Relaxed structures: Au3Sr on amorphous HfO2

The learned potential PET-MAD made the oxide and the electrode by melting and quenching. DFT then relaxed the atoms toward forces of 0.1 eV/Å.

A periodic stack of oxide and electrode (Au34Hf42O84Sr11), relaxed in r2SCAN:
171
Lattice="10.5 0 0 0 10.5 0 0 0 25.7004" pbc="T T T"
O 9.445 10.368 0.038
O 3.15 3.482 0.154
O 1.359 5.661 0.331
O 8.262 3.009 0.491
Hf 5.219 9.948 0.509
Hf 6.283 2.437 0.566
Hf 5.718 6.586 0.556
O 1.233 8.226 0.788
O 4.095 8.223 0.844
O 3.915 5.754 0.923
O 6.718 8.429 0.947
O 4.5 1.37 1.078
O 9.301 7.864 1.192
O 9.688 4.944 1.342
O 1.901 0.398 1.407
Hf 10.16 2.958 1.394
Hf 10.46 9.667 1.613
O 7.254 5.839 1.73
Hf 0.311 6.56 1.939
O 5.395 3.719 2.098
Hf 3.415 4.095 2.183
O 10.153 1.191 2.391
O 1.462 3.081 2.409
O 6.9 1.814 2.591
O 5.276 9.952 2.555
Hf 7.721 7.799 2.74
O 8.559 9.724 2.703
O 2.209 7.259 2.926
Hf 3.863 8.473 3.061
O 5.531 7.35 3.205
Hf 7.03 4.092 3.298
Hf 1.798 1.157 3.382
O 8.96 3.2 3.548
O 0.838 5.306 3.537
Hf 8.476 0.973 3.638
O 3.513 2.433 3.611
O 9.405 6.991 3.552
O 0.771 9.736 3.599
Hf 5.18 1.171 3.756
O 3.704 5.084 3.873
O 3.378 10.286 4.055
O 7.225 5.642 4.487
O 5.915 3.193 4.71
Hf 0.199 3.852 4.73
O 7.471 8.185 4.745
O 6.795 0.468 4.802
Hf 2.234 6.279 4.762
O 0.844 1.961 4.964
O 3.673 7.815 5.076
Hf 5.74 6.949 5.343
O 9.245 0.219 5.378
O 0.657 7.3 5.536
Hf 0.301 9.303 5.512
Hf 4.016 3.613 5.562
Hf 8.912 6.707 5.591
O 1.996 4.371 5.681
O 4.353 1.318 5.774
O 9.477 4.776 5.966
O 4.884 5.325 6.168
Hf 7.587 9.715 6.214
Hf 3.826 9.952 6.262
O 5.603 8.872 6.381
O 1.795 10.136 6.423
O 9.215 8.509 6.587
O 7.212 6.655 6.84
Sr 7.064 4.208 7.261
Sr 1.287 1.782 7.624
Au 3.922 3.278 8.364
Au 7.382 0.332 8.659
Au 4.452 0.477 8.85
Sr 5.945 7.829 8.786
Au 2.859 8.733 8.792
Au 8.915 2.524 9.356
Au 1.728 4.494 9.63
Au 0.85 7.177 9.886
Au 6.045 2.486 10.105
Au 9.453 5.197 10.146
Au 0.469 9.897 10.053
Au 6.633 5.177 10.357
Au 3.528 6.429 10.572
Au 0.855 2.097 10.691
Au 6.223 10.117 11.092
Sr 3.059 9.556 11.847
Sr 8.8 8.244 11.941
Au 5.541 7.476 12.043
Sr 8.098 1.935 12.522
Sr 0.979 5.116 12.569
Au 0.174 0.323 12.715
Au 8.297 5.152 12.716
Sr 4.798 4.363 12.838
Au 2.351 2.259 13.036
Au 4.922 1.278 13.08
Au 6.308 9.408 13.888
Au 6.691 6.693 14.538
Au 3.75 8.463 14.84
Au 1.087 9.298 14.908
Au 8.918 10.015 14.963
Au 7.507 3.928 15.086
Au 9.381 6.945 15.07
Au 1.595 6.601 15.225
Au 0.498 1.589 15.287
Au 6.657 1.131 15.443
Au 10.178 4.263 15.377
Au 2.357 3.823 15.517
Au 4.279 5.934 15.646
Au 5.019 3.371 15.975
Sr 3.32 0.774 16.235
Sr 6.394 8.568 17.05
Sr 8.874 2.177 17.48
Au 5.969 1.632 18.021
O 7.641 3.958 18.724
O 2.911 0.673 18.811
O 10.257 5.911 18.854
O 7.34 7.406 18.999
Hf 8.32 5.699 19.323
O 5.348 9.301 19.281
O 9.868 1.316 19.676
Hf 1.362 1.506 19.753
O 1.627 3.434 19.841
Hf 4.53 0.45 20.038
Hf 6.354 3.421 20.255
Hf 0.821 5.325 20.406
O 4.501 2.601 20.501
O 8.71 9.243 20.515
Hf 6.708 8.531 20.559
O 6.754 5.3 20.756
O 2.858 5.483 20.892
O 9.36 5.054 21.007
Hf 8.691 0.685 21.229
O 2.923 8.977 21.198
O 6.662 0.053 21.26
O 7.728 2.585 21.38
O 2.213 1.375 21.479
O 0.885 7.071 21.519
Hf 3.052 3.507 21.593
O 5.201 7.444 21.655
Hf 9.801 8.213 21.937
Hf 3.166 7.188 22.007
O 7.886 7.404 22.028
O 0.096 10.082 21.997
O 4.495 0.442 22.139
O 0.915 4.152 22.321
O 4.857 4.465 22.385
Hf 9.229 3.805 22.54
O 9.772 1.901 22.736
Hf 6.462 6.126 22.711
Hf 2.782 10.201 22.79
O 8.107 0.063 23.324
Hf 6.065 0.508 23.428
O 7.595 4.565 23.422
O 2.921 2.979 23.552
O 2.726 8.279 23.715
Hf 10.139 0.301 23.896
O 2.732 5.683 23.851
O 9.711 8.577 23.886
O 6.096 9.136 24.226
O 1.564 0.396 24.256
O 5.608 2.393 24.278
Hf 4.503 4.266 24.337
O 9.886 4.657 24.316
O 5.09 6.351 24.287
Hf 1.376 4.265 24.407
O 4.019 0.143 24.605
O 7.559 6.825 24.801
Hf 7.995 8.877 25.024
O 0.72 2.536 25.456
Hf 8.238 5.019 25.5
Hf 2.642 7.161 25.473
O 6.811 0.538 25.627
Hf 2.72 1.464 25.602
O 6.169 4.502 25.579

A periodic stack of oxide and electrode (Au34Hf42O84Sr11), relaxed in r2SCAN:
171
Lattice="10.5 0 0 0 10.5 0 0 0 25.2261" pbc="T T T"
O 4.865 9.533 0.103
O 5.502 3.909 0.3
O 0.715 9.294 0.345
Hf 1.116 0.763 0.5
O 6.792 6.011 0.497
O 9.338 0.652 0.677
O 3.137 7.623 0.714
O 9.331 7.598 0.734
O 7.373 9.343 0.665
Hf 4.661 5.92 0.789
Hf 7.707 4.219 1.086
Hf 3.822 2.982 1.22
O 5.496 1.319 1.365
Hf 0.972 7.546 1.375
Hf 7.488 7.592 1.529
O 1.817 3.568 1.774
O 2.612 10.462 1.813
O 9.554 3.596 2.049
Hf 4.136 9.179 2.004
O 5.424 7.426 2.211
O 4.208 4.772 2.349
O 0.561 1.102 2.518
Hf 9.114 1.603 2.502
O 7.332 2.76 2.645
O 0.426 6.09 2.637
O 7.357 5.403 2.889
O 4.059 2.323 3.102
O 0.131 8.693 3.106
O 2.711 8.284 3.293
O 7.869 0.338 3.42
Hf 5.89 1.451 3.411
Hf 0.592 4.066 3.488
O 7.911 7.947 3.477
O 5.198 9.941 3.504
Hf 1.422 10.182 3.658
Hf 6.236 6.7 4.235
Hf 3.752 4 4.309
Hf 9.847 7.112 4.305
O 9.574 2.562 4.415
O 1.927 2.806 4.448
O 2.097 5.209 4.398
Hf 7.897 3.991 4.524
O 9.661 5.108 4.642
O 3.068 0.215 4.72
O 5.834 3.217 4.67
O 4.481 5.972 4.769
Hf 2.723 7.078 4.894
Hf 7.718 9.586 5.034
O 0.683 0.393 5.444
O 6.211 0.675 5.482
O 7.168 5.605 5.517
O 0.881 7.441 5.495
O 6.136 8.356 5.515
Hf 4.546 9.834 5.719
O 8.872 8.059 5.811
Hf 2.328 1.714 6.059
O 3.81 3.239 6.206
O 3.428 8.312 6.24
O 7.764 2.895 6.266
O 8.743 0.066 6.393
Hf 9.491 1.845 6.468
Hf 5.624 2.386 6.695
O 4.1 0.874 6.952
O 0.823 2.442 7.14
Sr 0.215 9.041 7.222
Sr 7.264 6.856 7.603
Au 5.727 4.248 8.896
Au 4.475 6.724 9.286
Au 5.971 1.543 9.406
Au 8.8 1.66 9.366
Sr 0.939 3.333 9.39
Au 8.554 4.477 9.353
Au 5.557 9.288 9.446
Au 8.355 9.367 9.361
Au 2.92 0.747 9.824
Au 2.399 8.51 9.78
Au 0.321 10.317 10.354
Au 3.889 3.169 10.724
Au 2.311 5.862 10.71
Au 6.713 6.185 10.814
Sr 9.886 6.971 10.943
Au 5.088 0.59 11.879
Au 9.541 2.437 12.062
Sr 4.313 7.962 12.433
Au 0.781 4.596 12.543
Sr 7.964 10.111 12.455
Sr 6.635 3.573 12.566
Sr 2.112 1.63 12.85
Au 3.672 4.704 12.966
Au 0.35 9.264 12.998
Au 7.575 6.905 13.248
Au 10.123 6.757 14.251
Au 4.605 0.338 14.636
Au 9.704 3.85 14.681
Au 2.443 6.57 14.685
Au 9.974 0.99 14.847
Au 5.374 5.828 14.967
Au 2.219 9.263 15.011
Au 6.43 8.648 15.05
Au 7.228 0.831 15.335
Au 4.483 3.158 15.266
Au 7.179 3.629 15.638
Au 1.845 4.018 15.624
Au 2.182 1.333 15.81
Sr 9.239 8.859 16.445
Au 10.3 5.695 16.894
Sr 4.259 7.908 17.09
Au 7.157 5.994 17.209
Sr 9.832 2.683 17.839
O 2.163 7.903 18.216
O 10.045 10.311 18.341
O 3.728 5.664 18.605
O 2.284 0.432 18.778
O 4.617 2.4 18.917
Hf 1.765 6.034 18.899
O 8.29 8.466 19.002
Hf 1.178 9.318 19.213
O 8.037 1.648 19.311
O 1.404 3.521 19.33
Hf 8.933 6.601 19.284
Hf 5.443 5.845 19.512
O 5.047 7.955 19.538
Hf 2.83 2.063 19.618
O 0.272 7.287 19.743
Hf 8.631 10.231 19.768
O 9.458 4.545 19.882
O 6.473 4.078 19.96
Hf 6.164 1.953 20.059
O 6.443 10.371 20.293
Hf 4.644 9.455 20.708
O 7.385 6.383 20.796
O 2.478 9.22 20.838
O 10.307 9.845 20.905
O 2.024 5.473 20.958
O 4.186 1.069 21.108
Hf 0.623 3.968 21.27
Hf 8.027 4.265 21.307
O 1.868 2.223 21.538
O 4.737 5.936 21.466
O 6.905 2.546 21.933
O 9.503 2.836 22.069
O 9.664 5.42 22.2
Hf 1.082 9.276 22.412
Hf 6.32 6.861 22.533
O 5.157 8.673 22.459
Hf 3.083 5.54 22.719
O 4.101 3.597 22.815
Hf 3.249 1.678 22.928
O 6.996 4.966 23.032
O 2.336 7.492 22.984
O 1.459 4.318 23.183
O 10.208 8.178 23.309
O 2.723 10.168 23.401
Hf 5.935 3.295 23.55
O 0.106 0.264 23.622
O 7.958 0.16 23.665
O 5.174 1.361 23.714
O 7.795 7.609 23.676
Hf 9.204 1.827 23.755
Hf 9.421 6.349 23.881
O 4.737 6.599 23.973
Hf 3.743 8.464 24.018
Hf 9.206 9.353 24.699
O 7.512 2.495 24.847
O 0.216 2.487 24.888
Hf 6.367 0.436 25.028
O 2.749 1.932 24.979
O 9.186 4.695 25.017
O 0.745 6.285 25.027
O 3.106 4.83 25.118
Hf 1.067 4.294 25.221

A periodic stack of oxide and electrode (Au34Hf42O84Sr11), relaxed in r2SCAN:
171
Lattice="10.5 0 0 0 10.5 0 0 0 25.6868" pbc="T T T"
Hf 8.336 4.732 0.024
Hf 3.289 4.158 0.062
Hf 3.302 9.32 0.141
Hf 8.281 9.71 0.114
O 9.838 8.264 0.444
Hf 5.622 6.85 0.508
O 1.992 0.452 0.557
O 1.755 5.527 0.847
O 4.806 3.022 0.862
O 7.028 0.783 1.019
O 4.48 0.333 1.067
O 6.807 8.583 1.111
O 1.827 8.124 1.199
O 2.158 2.94 1.421
O 10.16 2.49 1.484
O 9.614 5.218 1.504
O 7.006 5.64 1.488
O 4.307 8.115 1.632
O 4.347 5.482 1.722
O 9.197 10.213 1.954
Hf 0.664 4.188 2.304
O 7.552 3.391 2.42
Hf 2.863 6.794 2.435
Hf 5.866 9.915 2.426
Hf 2.834 1.123 2.465
Hf 8.58 1.587 2.549
Hf 5.588 3.953 2.537
Hf 0.001 8.662 2.48
O 1.419 10.209 2.946
Hf 8.195 5.482 3.342
O 0.993 6.979 3.339
O 8.944 7.355 3.313
O 6.944 0.789 3.516
O 4.336 2.762 3.527
O 2.256 4.858 3.496
O 4.087 10.356 3.503
O 9.833 4.307 3.95
O 1.845 1.996 4.065
O 6.117 5.11 4.066
O 6.123 8.991 4.209
O 9.501 1.548 4.323
O 3.293 7.441 4.301
O 10.095 9.294 4.478
Hf 0.908 0.259 4.893
Hf 3.117 3.352 5.048
Hf 1.789 6.128 5.144
Hf 4.259 9.056 5.218
O 7.88 6.174 5.311
Hf 7.171 0.049 5.379
Hf 9.166 7.727 5.419
Hf 10.096 3.061 5.744
O 3.609 5.235 5.833
O 2.434 9.859 5.841
O 1.299 4.149 5.862
Hf 5.923 5.8 6.077
O 0.335 6.993 6.125
O 7.307 1.784 6.278
O 5.133 7.617 6.388
O 8.135 9.123 6.4
O 5.415 10.488 6.396
O 0.511 1.452 6.484
O 3.648 2.272 6.608
O 5.599 4.049 7.003
Hf 5.619 2.115 7.257
Au 8.841 4.231 7.723
Sr 2.146 0.547 8.104
Sr 3.242 4.504 8.273
Sr 6.475 8.901 8.264
Au 7.038 6.009 8.81
Au 9.885 2.244 9.467
Au 7.194 1.489 9.7
Au 1.912 7.1 9.653
Au 0.203 4.874 9.783
Au 9.431 7.451 9.827
Au 4.505 1.873 9.857
Au 4.711 6.861 10.034
Au 9.263 10.165 10.315
Au 1.98 2.691 10.592
Au 4.225 9.583 10.606
Au 1.434 9.529 10.95
Au 8.198 5.363 11.353
Au 5.868 0.872 12.141
Sr 5.071 4.379 12.072
Sr 7.113 8.348 12.182
Sr 9.38 2.594 12.448
Sr 0.664 6.647 12.499
Au 3.865 7.557 12.582
Au 10.241 9.911 13.046
Au 2.021 3.732 13.122
Sr 2.863 0.548 13.357
Au 8.29 5.887 14.053
Au 6.296 2.402 14.351
Au 3.191 5.75 14.707
Au 5.73 10.218 14.792
Au 8.442 0.709 14.948
Au 8.831 8.456 14.977
Au 3.692 8.431 15.247
Au 0.742 2.417 15.267
Au 5.866 4.923 15.389
Au 0.485 5.146 15.443
Au 6.281 7.606 15.404
Au 1.068 7.865 15.397
Au 3.741 3.036 15.459
Au 8.625 3.492 15.452
Au 0.239 10.32 16.156
Au 2.584 1.045 16.933
Sr 6.192 1.588 17.348
Sr 8.805 6.505 17.33
Sr 2.656 6.622 17.943
Hf 0.836 9.752 18.711
O 0.239 7.739 18.793
O 2.764 3.802 19.098
O 2.758 9.158 19.208
O 9.366 3.278 19.304
O 4.735 0.981 19.38
Hf 2.816 1.901 19.459
O 4.439 6.116 19.565
O 7.851 6.146 19.611
O 9.438 10.028 19.557
O 0.94 1.131 19.723
O 7.5 1.113 19.701
O 6.09 8.537 19.815
O 6.604 3.738 20.038
Hf 9.521 1.566 20.273
Hf 4.38 9.619 20.267
O 1.817 6.185 20.52
Hf 8.415 4.446 20.555
Hf 6.063 6.502 20.601
Hf 3.256 4.862 20.721
Hf 0.206 7.291 20.717
Hf 7.78 9.639 20.697
Hf 5.969 2.035 20.809
O 4.084 2.852 21.178
O 2.997 0.637 21.394
O 8.88 8.1 21.511
O 0.984 8.889 21.501
O 5.994 10.486 21.593
O 9.846 5.668 21.761
O 9.352 2.977 21.928
O 8.67 0.525 21.982
O 1.804 3.686 21.956
O 4.776 5.37 22.019
O 3.981 8.825 22.098
O 7.297 5.324 22.172
O 6.404 7.732 22.241
O 6.619 2.683 22.59
Hf 2.229 9.688 22.715
Hf 2.891 2.232 22.846
Hf 8.204 6.961 23.084
Hf 0.348 4.496 23.169
Hf 5.729 9.314 23.367
O 1.445 0.938 23.528
Hf 8.353 1.907 23.51
Hf 5.824 4.524 23.505
O 1.503 5.94 23.794
O 4.365 2.988 24.074
O 4.144 0.2 24.163
O 6.859 0.441 24.203
O 7.724 8.587 24.164
O 1.934 8.595 24.416
O 1.813 3.269 24.517
O 9.672 3.378 24.503
O 9.546 6.015 24.474
O 6.992 5.932 24.629
O 4.836 8.267 24.849
O 9.459 0.761 24.923
O 4.565 5.477 24.899
O 7.093 3.198 24.975
Hf 5.525 1.511 25.348
Hf 0.829 7.043 25.321
Hf 0.694 1.759 25.465
